Relaxed point defects in MgSiO3 (Pbcn)

Each is one defect in a periodic cell, named by the atoms that it adds and removes. Nearby atoms may have rearranged, and its site needn't be the most stable one. Unless it was free, the lattice is the bulk crystal's, which may come from another functional.

One interstitial O atom (Mg16O49Si16, charge +2), loosely relaxed in r2SCAN:
81
Lattice="0 -8.7259 -5.3179 0 8.7259 -5.3179 9.2639 0 -5.3179" pbc="T T T"
O 8.144 2.266 -13.753
O 8.149 -0.777 -13.723
Si 6.538 -0.753 -13.629
O 7.86 -4.328 -12.244
O 5.995 -0.093 -12.223
O 7.86 4.156 -12.188
Mg 4.56 -2.03 -11.964
O 3.225 -0.271 -11.731
O 8.167 0.884 -11.064
O 5.66 -3.521 -11.05
Si 7.267 -3.458 -10.956
O 8.026 -2.052 -11.032
Si 6.554 0.859 -11.003
O 5.792 2.258 -10.977
Si 7.311 5.172 -11.01
O 8.087 6.565 -11.02
O 7.134 -5.794 -10.695
O 3.467 -2.214 -10.232
O 1.087 -0.851 -10.184
Si 2.696 -0.82 -10.241
O 3.534 3.55 -10.183
O 6.01 0.241 -9.55
O 7.875 4.589 -9.555
O 7.86 -3.907 -9.441
Mg 4.589 -3.54 -9.285
Mg 9.236 -2.272 -9.302
Mg 0.056 0.8 -9.284
Mg 9.24 0.845 -9.283
Mg 4.646 2.087 -9.295
Mg 4.61 5.228 -9.309
Mg 9.239 6.429 -9.293
O 3.236 0.204 -9.069
O 5.718 -5.189 -8.432
Si 7.334 -5.069 -8.365
O 5.71 -2.166 -8.362
Si 6.526 -0.801 -8.387
O 8.139 -0.803 -8.404
O 5.731 3.582 -8.357
Si 7.344 3.636 -8.341
O 5.729 6.602 -8.34
O 8.134 2.253 -8.243
Si 1.889 -3.59 -7.599
O 1.085 -2.209 -7.573
Si 2.73 0.793 -7.599
Si 1.892 5.131 -7.625
O 3.508 5.197 -7.561
O 3.476 -6.569 -7.514
O 3.507 -3.57 -7.536
O 1.111 0.86 -7.534
O 3.586 2.144 -7.549
O 5.981 -0.197 -6.908
Mg 4.554 -2.082 -6.657
Mg 4.526 3.662 -6.696
Mg 0.054 -6.496 -6.605
Mg 4.613 -5.171 -6.618
Mg 0.007 -0.785 -6.643
Mg 0.025 2.342 -6.637
O 1.361 -4.622 -6.42
O 3.234 -0.229 -6.41
O 1.409 4.104 -6.424
O 6.054 2.191 -5.799
O 5.7 -3.524 -5.744
Si 6.688 0.571 -5.698
O 8.261 0.647 -5.743
O 1.163 -6.589 -4.926
Si 1.922 -5.181 -4.949
O 3.46 -2.187 -4.925
O 1.073 -0.804 -4.881
Si 2.688 -0.794 -4.935
O 1.123 2.172 -4.907
Si 1.934 3.54 -4.941
O 3.563 3.46 -4.899
O 6.008 0.271 -4.241
O 1.364 -4.194 -3.759
O 3.245 0.227 -3.751
Mg 4.554 2.024 -3.848
O 1.405 4.564 -3.77
O 1.102 -2.216 -2.287
Si 2.694 0.766 -2.263
O 1.084 0.776 -2.229
Mg 0.035 -0.877 -1.338

One interstitial O atom (Mg16O49Si16, charge -1, atomic moments summing to 0.9 μB), loosely relaxed in r2SCAN:
81
Lattice="0 -8.7259 -5.3179 0 8.7259 -5.3179 9.2639 0 -5.3179" pbc="T T T"
Mg 9.26 0.789 -14.595
O 8.138 -0.862 -13.7
O 8.138 2.122 -13.675
Si 6.525 -0.81 -13.626
O 7.82 -4.026 -12.593
O 7.82 3.996 -12.231
O 6.013 -0.285 -12.125
Mg 4.646 -2.122 -11.96
Mg 9.152 2.308 -11.954
Mg 9.244 -0.857 -11.939
Mg 9.17 -6.411 -11.791
O 3.2 -0.171 -11.696
Si 7.332 5.073 -11.116
O 8.127 6.463 -11.054
O 5.735 -3.566 -11.05
Si 7.382 -3.605 -11.03
O 8.154 -2.178 -10.962
Si 6.51 0.777 -10.961
O 8.121 0.827 -10.994
O 5.691 2.137 -11.031
O 7.816 -5.174 -10.425
O 3.476 -2.208 -10.295
Si 2.676 -0.829 -10.259
O 1.059 -0.876 -10.194
O 3.537 3.567 -10.245
O 7.878 4.386 -9.733
O 5.984 0.259 -9.462
Mg 4.639 -3.553 -9.326
Mg 9.217 -2.197 -9.272
Mg 4.602 2.086 -9.317
Mg 4.61 5.196 -9.343
Mg 9.194 6.348 -9.273
Mg 9.199 0.92 -9.231
O 7.774 -3.642 -9.11
O 3.2 0.142 -9.036
O 5.731 -5.227 -8.497
Si 7.377 -5.187 -8.534
O 5.683 -2.147 -8.368
O 5.692 3.554 -8.435
Si 7.314 3.651 -8.393
O 5.694 6.565 -8.391
Si 6.511 -0.791 -8.299
O 8.126 -0.753 -8.349
O 8.083 2.262 -8.16
O 3.438 2.194 -7.651
O 3.459 -6.528 -7.617
Si 1.896 -3.584 -7.601
O 3.514 -3.577 -7.566
O 1.149 -2.178 -7.581
Si 2.667 0.797 -7.603
Si 1.903 5.166 -7.631
O 3.52 5.168 -7.576
O 1.054 0.805 -7.52
O 5.992 -0.3 -6.794
Mg 4.657 -5.208 -6.702
Mg 4.592 -2.083 -6.655
Mg 4.611 3.522 -6.668
Mg 9.239 -0.852 -6.619
O 1.35 -4.603 -6.412
O 3.222 -0.156 -6.379
O 1.358 4.198 -6.417
O 5.707 -3.556 -5.797
O 5.658 2.094 -5.753
O 8.131 0.747 -5.687
Si 6.514 0.759 -5.642
Si 1.923 -5.185 -4.951
O 3.449 -2.177 -4.965
Si 1.874 3.585 -4.964
O 1.205 -6.608 -4.91
O 1.065 -0.77 -4.873
Si 2.676 -0.778 -4.937
O 1.064 2.213 -4.941
O 3.49 3.534 -4.918
O 5.997 0.25 -4.141
Mg 4.585 2.057 -4.007
O 1.372 -4.188 -3.76
O 1.354 4.587 -3.759
O 3.208 0.199 -3.721
O 1.151 -2.152 -2.311
Si 2.663 0.817 -2.266
O 1.048 0.845 -2.195

One interstitial O atom (Mg16O49Si16, charge +1, atomic moments summing to 0.9 μB), loosely relaxed in r2SCAN:
81
Lattice="0 -8.7259 -5.3179 0 8.7259 -5.3179 9.2639 0 -5.3179" pbc="T T T"
O 8.149 -0.774 -13.707
O 8.165 2.268 -13.735
Si 6.539 -0.756 -13.619
O 7.874 -4.295 -12.258
O 5.996 -0.096 -12.211
O 7.859 4.178 -12.191
Mg 4.562 -2.035 -11.962
Mg 9.258 -0.8 -11.946
O 3.223 -0.261 -11.73
O 5.669 -3.514 -11.053
O 8.169 0.884 -11.05
Si 7.284 -3.426 -10.975
O 8.005 -2.009 -10.976
Si 6.558 0.855 -10.99
O 5.789 2.248 -10.968
Si 7.314 5.18 -11.006
O 8.068 6.583 -10.993
O 7.088 -5.818 -10.746
O 3.468 -2.215 -10.243
O 1.085 -0.854 -10.184
Si 2.695 -0.825 -10.243
O 3.538 3.546 -10.191
O 7.875 4.584 -9.558
O 7.871 -3.935 -9.467
O 6.012 0.234 -9.538
Mg 4.602 -3.535 -9.294
Mg 9.214 -2.254 -9.301
Mg 0.046 0.821 -9.279
Mg 9.235 0.868 -9.279
Mg 4.656 2.098 -9.289
Mg 4.616 5.229 -9.309
Mg 9.227 6.433 -9.282
O 3.235 0.195 -9.067
O 5.733 -5.195 -8.432
Si 7.356 -5.078 -8.363
O 5.727 -2.182 -8.355
Si 6.531 -0.813 -8.379
O 8.142 -0.791 -8.375
O 5.733 3.591 -8.355
Si 7.351 3.649 -8.319
O 5.728 6.605 -8.331
O 8.128 2.253 -8.236
Si 1.892 -3.589 -7.606
O 1.088 -2.211 -7.572
Si 2.727 0.791 -7.601
O 3.579 2.144 -7.556
Si 1.891 5.136 -7.636
O 3.508 5.2 -7.568
O 3.481 -6.566 -7.531
O 3.512 -3.568 -7.545
O 1.111 0.847 -7.538
O 5.972 -0.226 -6.895
Mg 4.563 -2.09 -6.657
Mg 4.534 3.659 -6.701
Mg 0.036 -6.494 -6.605
Mg 4.627 -5.181 -6.621
Mg 0.011 2.332 -6.648
O 1.371 -4.623 -6.427
O 3.234 -0.228 -6.408
O 1.41 4.115 -6.429
O 5.994 2.151 -5.826
O 5.7 -3.527 -5.74
Si 6.677 0.557 -5.692
O 8.25 0.646 -5.738
Si 1.924 -5.19 -4.957
Si 1.932 3.538 -4.951
O 1.169 -6.596 -4.946
O 3.464 -2.185 -4.929
O 1.076 -0.803 -4.878
Si 2.688 -0.795 -4.936
O 1.132 2.167 -4.925
O 3.563 3.465 -4.906
O 6.008 0.261 -4.23
Mg 4.567 2.033 -3.863
O 1.373 -4.203 -3.765
O 3.247 0.227 -3.751
O 1.411 4.562 -3.775
O 1.1 -2.212 -2.3
Si 2.694 0.772 -2.266
O 1.084 0.784 -2.231
Mg 0.031 -0.888 -1.328

One interstitial Si atom (Mg16O48Si17, charge +2), loosely relaxed in r2SCAN:
81
Lattice="0 -8.7259 -5.3179 0 8.7259 -5.3179 9.2639 0 -5.3179" pbc="T T T"
O 8.174 -0.811 -13.751
O 8.105 2.196 -13.842
Si 6.556 -0.837 -13.695
O 7.791 -4.49 -12.299
O 7.892 4.186 -12.326
O 6.017 -0.22 -12.243
Mg 9.205 2.397 -12.111
Mg 9.263 -0.809 -12.03
O 3.229 -0.258 -11.812
O 8.168 0.894 -11.154
O 5.669 -3.509 -11.087
Si 7.266 -3.461 -11.096
Si 6.535 0.798 -11.062
O 5.726 2.165 -11.054
Si 7.352 5.131 -11.06
Mg 8.501 -5.965 -10.969
O 8.11 -2.125 -11.004
O 8.127 6.52 -10.997
O 3.475 -2.172 -10.278
O 1.09 -0.759 -10.277
Si 2.703 -0.786 -10.31
O 3.509 3.549 -10.225
O 7.848 -4.315 -9.76
O 7.911 4.41 -9.669
O 6.086 0.185 -9.579
Mg 9.142 0.536 -9.475
Mg 4.578 2.053 -9.357
Mg 4.607 -3.512 -9.324
Mg 0.08 0.777 -9.322
Mg 4.63 5.169 -9.327
O 3.217 0.273 -9.152
O 5.688 -5.176 -8.431
Si 7.288 -5.154 -8.424
O 5.816 -2.243 -8.392
O 8.195 -0.899 -8.431
Si 6.573 -0.849 -8.392
O 8.192 2.138 -8.391
O 5.727 3.468 -8.448
Si 7.32 3.55 -8.422
O 5.806 6.48 -8.349
O 1.223 -1.967 -7.701
O 3.461 -6.567 -7.65
O 3.559 -3.525 -7.568
Si 1.952 -3.376 -7.551
Si 2.729 0.806 -7.642
O 3.55 2.163 -7.589
O 1.11 0.917 -7.529
Si 1.915 5.123 -7.542
O 3.528 5.132 -7.537
O 6.033 -0.248 -6.927
Mg 4.593 -5.193 -6.668
Mg 4.691 -2.096 -6.664
Mg 9.227 -0.851 -6.656
Mg 4.655 3.512 -6.668
Mg 4.584 6.651 -6.69
O 3.259 -0.244 -6.49
O 1.361 4.046 -6.364
O 1.413 -4.026 -6.145
O 5.742 -3.586 -5.767
Si 6.55 0.715 -5.706
O 8.168 0.779 -5.734
O 5.924 2.2 -5.702
O 1.044 -6.399 -4.985
O 3.539 -2.198 -4.965
O 1.12 -0.847 -4.956
Si 2.746 -0.83 -5.028
Si 1.901 -5.044 -4.946
O 3.55 3.524 -4.902
Si 1.956 3.681 -4.87
O 1.089 2.335 -4.462
O 5.979 0.145 -4.262
Mg 0.117 -2.383 -4.033
Mg 4.665 2.053 -4.021
Mg 0.058 6.488 -4.037
O 3.283 0.204 -3.855
O 1.447 4.797 -3.778
O 1.327 -4.202 -3.638
Si 0.653 2.46 -2.689
Si 2.775 0.726 -2.382
O 1.107 0.762 -2.448
O 1.155 -2.201 -2.222

One interstitial Si atom (Mg16O48Si17, charge +4), loosely relaxed in r2SCAN:
81
Lattice="0 -8.7259 -5.3179 0 8.7259 -5.3179 9.2639 0 -5.3179" pbc="T T T"
Mg 9.154 0.858 -14.673
O 8.233 -0.846 -13.71
Si 6.648 -0.992 -13.564
O 7.862 2.215 -13.646
O 7.842 -4.566 -12.206
O 6.148 -0.156 -12.196
O 7.926 4.293 -12.221
Mg 9.178 2.373 -12.124
Mg 9.168 -6.375 -11.958
O 3.319 -0.211 -11.79
O 5.757 2.137 -11.27
Si 7.306 -3.523 -11.053
O 7.999 -2.087 -11.068
O 5.689 -3.633 -11.041
O 8.251 0.953 -11.008
Si 7.329 5.262 -11.002
O 8.056 6.677 -10.983
Si 6.639 0.822 -10.934
O 3.428 -2.196 -10.273
O 1.071 -0.776 -10.286
Si 2.685 -0.782 -10.299
O 3.515 3.445 -10.279
O 7.906 -4.058 -9.571
O 7.866 4.649 -9.559
O 6.039 0.356 -9.476
Mg 4.669 -3.465 -9.281
Mg 9.137 -2.272 -9.321
Mg 4.595 2.018 -9.322
Mg 4.622 5.17 -9.307
O 3.213 0.264 -9.144
O 8.293 2.287 -8.458
O 5.764 -2.11 -8.367
O 8.138 -0.742 -8.352
O 5.761 3.441 -8.428
Si 7.383 3.598 -8.391
O 5.728 -5.058 -8.345
Si 7.337 -4.962 -8.349
Si 6.522 -0.716 -8.29
O 5.81 6.395 -8.202
Mg 5.835 -7.074 -8.004
O 3.682 -6.699 -8.028
Si 2.648 0.81 -7.672
Si 1.874 5.1 -7.676
O 3.519 -3.556 -7.583
Si 1.902 -3.545 -7.592
O 1.157 -2.149 -7.574
O 1.031 0.91 -7.59
O 3.491 2.163 -7.555
O 3.487 5.112 -7.558
O 5.877 -0.171 -6.837
Mg 4.6 -2.047 -6.687
Mg 0.002 -0.812 -6.664
Mg 4.634 3.566 -6.725
Mg 4.626 -5.005 -6.616
Mg 4.564 6.543 -6.615
O 1.39 -4.628 -6.47
O 3.126 -0.279 -6.512
O 1.312 4.064 -6.432
O 5.711 -3.496 -5.736
O 7.829 1.131 -5.664
Si 6.292 0.703 -5.531
O 5.02 1.815 -5.272
Si 2.604 -0.926 -5.089
O 1.056 -6.591 -4.99
Si 1.888 -5.233 -4.993
O 3.439 -2.257 -4.973
Si 1.928 3.749 -4.97
O 1.015 -0.837 -4.895
O 3.57 3.668 -4.867
O 1.84 2.091 -4.782
Si 3.559 1.969 -4.447
O 6.015 0.032 -4.06
Mg 0.007 0.795 -3.951
Mg 0.034 6.462 -4.002
O 3.198 0.202 -3.947
O 1.365 -4.269 -3.772
O 1.322 4.628 -3.78
Si 2.709 0.668 -2.359
O 1.1 -2.236 -2.337
O 1.131 0.817 -2.248
Mg 0.014 -0.896 -1.367

One interstitial Si atom (Mg16O48Si17), loosely relaxed in r2SCAN:
81
Lattice="0 -8.7259 -5.3179 0 8.7259 -5.3179 9.2639 0 -5.3179" pbc="T T T"
Mg 9.159 -2.248 -14.391
Si 6.487 -0.653 -13.633
O 8.107 -0.667 -13.622
O 8.136 2.284 -13.37
O 5.982 -0.098 -12.165
Si 7.219 -3.34 -11.796
O 3.229 -0.255 -11.623
O 5.629 -3.346 -11.324
O 8.039 -2.14 -11.103
Si 7.294 5.175 -11.068
Si 6.547 0.857 -10.961
O 5.744 2.225 -11.008
Si 7.763 -5.278 -10.914
O 8.164 0.829 -10.928
O 8.045 6.521 -10.686
O 3.413 -2.273 -10.245
Si 2.665 -0.87 -10.158
O 1.379 1.978 -10.216
O 3.567 3.542 -10.157
O 7.858 3.872 -10.224
O 1.061 -0.892 -10.099
O 7.776 -4.264 -9.544
O 5.993 0.313 -9.48
Mg 4.694 -3.475 -9.342
Mg 8.998 -2.405 -9.295
Mg 4.675 2.082 -9.275
Mg 4.596 5.222 -9.306
Mg 4.644 -6.635 -9.204
Mg 9.253 0.789 -9.202
Mg 0.023 0.884 -9.189
O 3.243 0.07 -8.941
Si 7.432 3.641 -8.659
O 5.807 3.566 -8.433
O 5.586 6.759 -8.413
O 5.697 -5.186 -8.323
O 5.621 -2.051 -8.28
O 8.08 -0.835 -8.315
Si 6.47 -0.706 -8.277
Si 7.314 -5.08 -8.227
O 8.25 2.348 -8.167
O 7.799 5.19 -8.083
O 3.457 -6.63 -7.588
Si 1.916 -3.615 -7.572
O 3.533 -3.614 -7.566
Si 1.826 5.046 -7.612
O 3.445 5.142 -7.592
O 1.163 -2.207 -7.493
O 1.13 0.848 -7.452
Si 2.749 0.759 -7.52
O 3.625 2.102 -7.529
O 7.835 -3.953 -7.207
O 5.981 0.012 -6.853
Mg 4.642 3.62 -6.697
Mg 4.402 6.742 -6.722
Mg 0.215 -6.67 -6.563
Mg 4.571 -5.205 -6.616
Mg 4.489 -2.119 -6.623
Mg 0.001 -0.794 -6.574
Mg 9.223 -1.019 -6.533
O 1.426 -4.669 -6.389
Mg 0.045 2.286 -6.434
O 1.38 4.027 -6.375
O 3.225 -0.239 -6.293
O 5.676 -3.509 -5.711
O 6.188 2.439 -5.65
O 8.249 0.574 -5.647
Si 6.678 0.843 -5.644
O 3.337 -2.317 -4.963
Si 1.956 -5.257 -4.917
Si 2.622 -0.897 -4.877
Si 1.969 3.519 -4.887
O 3.604 3.506 -4.901
O 1.01 -0.87 -4.813
O 1.249 2.095 -4.801
O 5.993 0.438 -4.181
O 1.31 -4.341 -3.72
O 1.391 4.535 -3.726
O 3.248 -0.001 -3.644
O 1.005 -2.318 -2.278
O 1.102 0.632 -2.205
Si 2.712 0.682 -2.24

One interstitial Si atom (Mg16O48Si17, charge -2), loosely relaxed in r2SCAN:
81
Lattice="0 -8.7259 -5.3179 0 8.7259 -5.3179 9.2639 0 -5.3179" pbc="T T T"
O 8.18 -0.983 -13.814
O 8.48 2.242 -13.77
Si 6.88 1.413 -13.537
O 5.905 -0.57 -12.189
O 7.836 4.007 -12.162
O 7.869 -4.65 -12.146
Mg 9.237 -6.473 -11.958
Mg 4.767 -2.17 -12.029
Mg 9.194 -0.857 -11.982
O 3.231 0.059 -11.65
Si 6.551 0.817 -11.356
O 8.26 6.396 -11.095
O 5.746 -3.581 -11.012
Si 7.357 -3.616 -10.96
O 8.194 -2.266 -10.994
O 8.225 0.767 -11.042
O 5.649 2.162 -10.979
Si 7.368 5.079 -10.997
O 3.528 -2.121 -10.403
O 1.136 -0.84 -10.255
Si 2.755 -0.734 -10.312
O 3.542 3.539 -10.169
O 6.054 0.135 -9.818
O 7.848 -4.197 -9.492
O 7.893 4.532 -9.512
Mg 0.139 0.734 -9.373
Mg 4.729 1.919 -9.267
Mg 4.636 5.111 -9.294
Mg 4.698 -6.249 -9.219
Mg 4.63 -3.234 -9.227
O 3.277 0.134 -9.014
Si 6.506 7.855 -8.583
Si 6.563 -0.61 -8.489
O 8.184 -0.813 -8.43
O 8.196 2.187 -8.366
O 5.743 3.47 -8.353
O 5.834 6.372 -8.424
Si 7.152 -5.174 -8.329
O 5.587 -4.648 -8.304
Si 7.354 3.53 -8.323
O 5.72 -1.934 -8.183
O 3.431 -6.399 -7.683
Si 1.923 -3.508 -7.561
O 1.099 -2.157 -7.6
Si 2.747 0.734 -7.559
O 3.472 2.151 -7.587
Si 1.939 5.148 -7.617
O 3.55 5.118 -7.552
O 3.513 -3.381 -7.473
O 1.134 0.73 -7.535
O 6.09 0.427 -7.326
Mg 9.26 -0.863 -6.685
Mg 4.62 -5.126 -6.585
Mg 0.04 2.256 -6.624
Mg 4.627 3.475 -6.631
O 1.394 -4.531 -6.38
Mg 4.771 -1.966 -6.412
O 1.357 4.212 -6.389
O 3.306 -0.24 -6.348
Si 6.489 0.734 -5.761
O 5.755 -3.579 -5.689
O 8.143 0.796 -5.723
O 5.655 2.107 -5.562
O 1.211 -6.598 -5.023
O 5.97 -0.655 -4.991
Si 1.937 -5.181 -4.944
O 1.11 -0.813 -4.893
Si 2.724 -0.82 -4.887
O 1.185 2.206 -4.938
Si 1.925 3.618 -4.941
O 3.526 3.676 -4.929
O 3.44 -2.24 -4.847
Mg 0.01 -2.285 -3.99
Mg 0.003 0.825 -4.018
Mg 0.042 6.365 -4.026
O 1.372 -4.219 -3.727
O 3.267 0.171 -3.69
O 1.404 4.604 -3.724
O 1.202 -2.162 -2.335
O 1.092 0.835 -2.272
Si 2.711 0.894 -2.309

One interstitial Si atom (Mg16O48Si17, charge -4), loosely relaxed in r2SCAN:
81
Lattice="0 -8.7259 -5.3179 0 8.7259 -5.3179 9.2639 0 -5.3179" pbc="T T T"
Mg 9.211 0.818 -14.568
Mg 9.106 -2.354 -14.308
Si 6.453 -0.588 -13.804
O 8.076 -0.715 -13.712
O 8.205 2.216 -13.594
O 7.909 4.271 -12.462
O 5.94 0.044 -12.373
Mg 4.601 -1.796 -11.957
Mg 9.24 -0.708 -11.923
Mg 9.099 2.47 -11.859
Mg 9.197 -6.633 -11.778
O 3.215 -0.155 -11.574
Si 7.338 -3.482 -11.232
O 5.701 -3.149 -11.145
O 8.159 -2.068 -11.105
Si 7.376 4.969 -11.112
Si 6.502 0.726 -10.991
O 8.124 0.891 -10.99
Si 6.744 -5.808 -10.871
O 5.682 2.083 -10.783
O 8.267 6.248 -10.753
O 3.408 -2.187 -10.196
O 1.068 -0.86 -10.063
Si 2.67 -0.789 -10.111
O 3.543 3.536 -10.137
O 7.834 3.876 -9.991
O 6.021 -0.318 -9.88
O 7.858 -3.779 -9.511
Mg 4.692 -3.441 -9.285
Mg 9.009 -2.16 -9.304
Mg 4.631 5.252 -9.289
Mg 4.771 -6.499 -9.232
Mg 9.2 0.911 -9.196
Mg 4.797 2.051 -8.999
O 3.22 0.215 -8.911
Si 7.309 -5.179 -8.685
O 5.592 6.793 -8.491
O 5.739 3.718 -8.388
Si 7.391 3.677 -8.413
O 5.569 -2.075 -8.279
O 8.064 -0.742 -8.304
O 5.692 -5.066 -8.2
Si 6.389 -0.676 -8.229
O 8.294 2.374 -8.14
O 5.978 0.899 -7.755
O 7.907 5.057 -7.658
O 3.523 -6.587 -7.602
Si 1.86 5.177 -7.576
O 3.52 -3.594 -7.469
Si 1.918 -3.54 -7.485
O 1.206 -2.108 -7.482
O 1.064 0.875 -7.463
Si 2.677 0.896 -7.483
O 3.42 2.315 -7.499
O 3.477 5.32 -7.541
Mg 4.579 3.81 -6.628
Mg 4.661 -5.26 -6.526
Mg 4.72 -2.166 -6.54
Mg 9.154 -1.058 -6.52
O 6.216 -0.864 -6.355
O 1.359 -4.528 -6.28
O 1.381 4.271 -6.289
O 3.221 -0.021 -6.231
Si 6.63 0.708 -5.974
O 5.751 -3.638 -5.686
O 8.283 0.476 -5.723
O 3.377 -2.228 -5.003
O 1.21 -6.637 -4.912
Si 1.934 -5.213 -4.872
Si 2.657 -0.804 -4.884
O 1.145 2.223 -4.892
O 1.043 -0.747 -4.835
Si 1.897 3.628 -4.849
O 3.518 3.62 -4.824
O 5.95 0.515 -4.282
O 1.39 -4.337 -3.612
O 3.224 -0.015 -3.567
O 1.343 4.582 -3.62
O 1.035 -2.191 -2.347
O 1.11 0.814 -2.197
Si 2.709 0.767 -2.217

One interstitial Si atom (Mg16O48Si17, charge -3, atomic moments summing to 0.5 μB), loosely relaxed in r2SCAN:
81
Lattice="0 -8.7259 -5.3179 0 8.7259 -5.3179 9.2639 0 -5.3179" pbc="T T T"
Mg 9.215 0.839 -14.575
Mg 9.118 -2.335 -14.327
Si 6.453 -0.588 -13.806
O 8.077 -0.698 -13.733
O 8.208 2.244 -13.616
O 7.918 -3.684 -12.934
O 7.886 4.29 -12.454
O 5.943 0.093 -12.399
Mg 4.632 -1.836 -11.91
Mg 9.244 -0.703 -11.928
Mg 9.122 2.463 -11.872
O 3.225 -0.191 -11.59
Si 7.38 -3.473 -11.227
O 5.708 -3.292 -11.132
O 8.127 -2.033 -11.091
Si 7.37 4.998 -11.1
Si 6.505 0.744 -11.002
O 8.127 0.902 -10.999
Si 6.773 -5.82 -10.85
O 5.694 2.101 -10.771
O 8.263 6.281 -10.76
O 3.403 -2.205 -10.191
O 1.054 -0.832 -10.088
Si 2.662 -0.799 -10.125
O 3.549 3.55 -10.116
O 7.841 3.919 -9.969
O 6.016 -0.319 -9.903
O 7.887 -3.792 -9.524
Mg 4.653 -3.473 -9.254
Mg 9.033 -2.153 -9.294
Mg 4.628 5.27 -9.279
Mg 4.735 -6.581 -9.151
Mg 9.199 0.907 -9.208
Mg 4.782 2.055 -9.014
O 3.217 0.208 -8.928
Si 7.303 -5.148 -8.646
Si 7.396 3.679 -8.407
O 5.615 6.779 -8.443
O 5.566 -2.091 -8.3
Si 6.385 -0.695 -8.258
O 8.057 -0.731 -8.318
O 5.746 3.707 -8.347
O 5.674 -5.083 -8.213
O 8.286 2.371 -8.127
O 5.943 0.873 -7.739
Si 1.855 5.197 -7.566
O 3.497 -6.584 -7.547
Si 1.914 -3.554 -7.488
O 3.516 -3.601 -7.455
O 1.193 -2.126 -7.491
O 1.064 0.873 -7.473
Si 2.677 0.884 -7.5
O 3.426 2.302 -7.503
O 3.475 5.331 -7.532
Mg 4.522 3.8 -6.668
Mg 0.055 -6.577 -6.518
Mg 4.657 -5.25 -6.507
Mg 4.708 -2.17 -6.548
Mg 9.13 -0.995 -6.527
O 6.243 -0.913 -6.367
O 1.346 -4.554 -6.288
O 3.231 -0.034 -6.252
O 1.4 4.255 -6.291
Si 6.544 0.671 -6.012
O 8.221 0.625 -5.753
O 5.745 -3.63 -5.674
O 3.39 -2.212 -4.987
O 1.216 -6.623 -4.899
Si 1.94 -5.198 -4.856
Si 2.665 -0.791 -4.89
O 1.148 2.207 -4.895
Si 1.919 3.6 -4.858
O 1.05 -0.75 -4.837
O 3.553 3.557 -4.838
O 5.919 0.488 -4.313
O 1.387 -4.302 -3.616
O 3.237 0.048 -3.599
O 1.376 4.556 -3.627
O 1.024 -2.177 -2.32
O 1.108 0.782 -2.194
Si 2.71 0.752 -2.208

One interstitial Si atom (Mg16O48Si17, charge -1, atomic moments summing to 0.5 μB), loosely relaxed in r2SCAN:
81
Lattice="0 -8.7259 -5.3179 0 8.7259 -5.3179 9.2639 0 -5.3179" pbc="T T T"
Mg 9.22 0.884 -14.523
Mg 9.167 -2.293 -14.371
Si 6.495 -0.689 -13.613
O 8.114 -0.719 -13.628
O 8.131 2.196 -13.393
O 7.85 4.472 -12.393
O 5.997 -0.171 -12.118
Mg 9.261 -0.749 -11.907
Mg 9.227 2.372 -11.756
Si 7.23 -3.332 -11.672
O 3.226 -0.207 -11.625
O 5.623 -3.337 -11.304
O 8.016 -2.055 -11.083
O 5.734 2.189 -11.023
Si 7.314 5.076 -11.035
Si 6.543 0.83 -10.939
O 8.158 0.845 -10.908
Si 7.897 -5.166 -10.678
O 8.102 6.421 -10.707
O 3.398 -2.239 -10.262
Si 2.647 -0.841 -10.175
O 3.604 3.532 -10.23
O 1.039 -0.876 -10.117
O 7.862 3.842 -10.093
O 8.149 -4.032 -9.355
Mg 4.673 -3.495 -9.39
O 6 0.317 -9.431
Mg 9.08 -2.273 -9.327
Mg 4.663 2.092 -9.29
Mg 4.586 5.228 -9.322
Mg 9.246 0.843 -9.193
O 3.22 0.078 -8.942
Si 7.395 3.627 -8.555
O 5.734 -5.13 -8.422
Si 7.379 -5.124 -8.364
O 5.694 -2.139 -8.39
O 5.768 3.567 -8.419
O 5.585 6.735 -8.421
Si 6.496 -0.777 -8.293
O 8.111 -0.802 -8.318
O 8.194 2.319 -8.081
O 7.785 5.152 -7.961
O 3.505 -6.612 -7.658
Si 1.941 -3.579 -7.554
O 3.556 -3.577 -7.584
O 3.484 2.193 -7.642
Si 1.845 5.062 -7.614
O 3.461 5.184 -7.583
O 1.176 -2.177 -7.469
Si 2.691 0.81 -7.549
O 1.077 0.856 -7.462
O 5.977 -0.303 -6.783
Mg 4.632 -5.203 -6.68
Mg 4.605 -2.103 -6.657
Mg 4.61 3.58 -6.703
Mg 4.423 6.762 -6.722
Mg 0.145 -6.687 -6.536
Mg 9.196 -1.029 -6.528
O 1.464 -4.645 -6.387
O 1.359 4.095 -6.356
O 3.215 -0.123 -6.296
O 5.687 2.12 -5.835
O 5.698 -3.533 -5.711
O 8.16 0.592 -5.69
Si 6.55 0.779 -5.665
O 3.38 -2.266 -5.034
O 1.369 -6.753 -4.925
Si 1.993 -5.276 -4.934
Si 2.649 -0.853 -4.916
Si 1.935 3.574 -4.88
O 3.556 3.574 -4.901
O 1.034 -0.825 -4.837
O 1.198 2.158 -4.801
O 6.012 0.397 -4.129
Mg 4.686 2.122 -4.013
O 1.434 -4.392 -3.697
O 1.37 4.588 -3.706
O 3.25 -0.016 -3.639
O 1.015 -2.302 -2.311
Si 2.728 0.719 -2.264
O 1.114 0.687 -2.216
